Relaxed crystal structures

FeB2O3F2 (Cm), relaxed in r2SCAN+U:
{"group": "Cm", "cell": {"a": 4.473, "b": 7.762, "c": 5.175, "beta": 116.29}, "sites": [["Fe", "2a", 0.093, 0, 0.215], ["O", "2a", 0.3599, 0, 0.9838], ["O", "4b", 0.7706, 0.195, 0.9767], ["B", "4b", 0.9167, 0.3332, 0.8812], ["F", "4b", 0.7502, 0.3351, 0.5659]]}

FeSO4 (I-4), relaxed in r2SCAN+U:
{"group": "I-4", "cell": {"a": 4.822, "c": 8.212}, "sites": [["Fe", "2a", 0, 0, 0], ["S", "2c", 0, 0.5, 0.25], ["O", "8g", 0.1464, 0.2939, 0.1479]]}

FeB2O3F2 (Cmc21), relaxed in r2SCAN+U:
{"group": "Cmc2_1", "cell": {"a": 7.76, "b": 4.475, "c": 9.279}, "sites": [["Fe", "4a", 0, 0.7638, 0.1075], ["O", "4a", 0, 0.1484, 0.9915], ["O", "8b", 0.1951, 0.5631, 0.9886], ["B", "8b", 0.3331, 0.7582, 0.9406], ["F", "8b", 0.3348, 0.7562, 0.7829]]}

FeB2O3F2 (C2), relaxed in r2SCAN+U:
{"group": "C2", "cell": {"a": 4.418, "b": 7.675, "c": 9.291, "beta": 99.98}, "sites": [["Fe", "2a", 0, 0, 0], ["Fe", "2b", 0, 0.1678, 0.5], ["O", "4c", 0.4358, -0.0004, 0.1472], ["O", "4c", 0.8696, 0.1877, 0.1535], ["O", "4c", 0.8673, 0.8097, 0.1484], ["B", "4c", 0.0734, 0.334, 0.1936], ["B", "4c", 0.0689, 0.6658, 0.189], ["F", "4c", 0.1377, 0.3396, 0.3594], ["F", "4c", 0.1212, 0.6636, 0.3634]]}
